Relaxed crystal structures

BP (P63mc), relaxed in r2SCAN:
{"group": "P6_3mc", "cell": {"a": 3.205, "c": 26.239}, "sites": [["B", "2a", 0, 0, 0.1], ["B", "2a", 0, 0, 0.3993], ["B", "2b", "1/3", "2/3", 0.1997], ["B", "2b", "1/3", "2/3", 0.4991], ["B", "2b", "1/3", "2/3", 0.7995], ["P", "2a", 0, 0, 0.1747], ["P", "2a", 0, 0, 0.4741], ["P", "2b", "1/3", "2/3", 0.2745], ["P", "2b", "1/3", "2/3", 0.5748], ["P", "2b", "1/3", "2/3", 0.8743]]}

BN (P63mc), relaxed in r2SCAN:
{"group": "P6_3mc", "cell": {"a": 2.551, "c": 20.88}, "sites": [["B", "2a", 0, 0, 0.1], ["B", "2a", 0, 0, 0.3994], ["B", "2b", "1/3", "2/3", 0.1998], ["B", "2b", "1/3", "2/3", 0.4994], ["B", "2b", "1/3", "2/3", 0.7996], ["N", "2a", 0, 0, 0.1748], ["N", "2a", 0, 0, 0.4743], ["N", "2b", "1/3", "2/3", 0.2747], ["N", "2b", "1/3", "2/3", 0.5749], ["N", "2b", "1/3", "2/3", 0.8745]]}
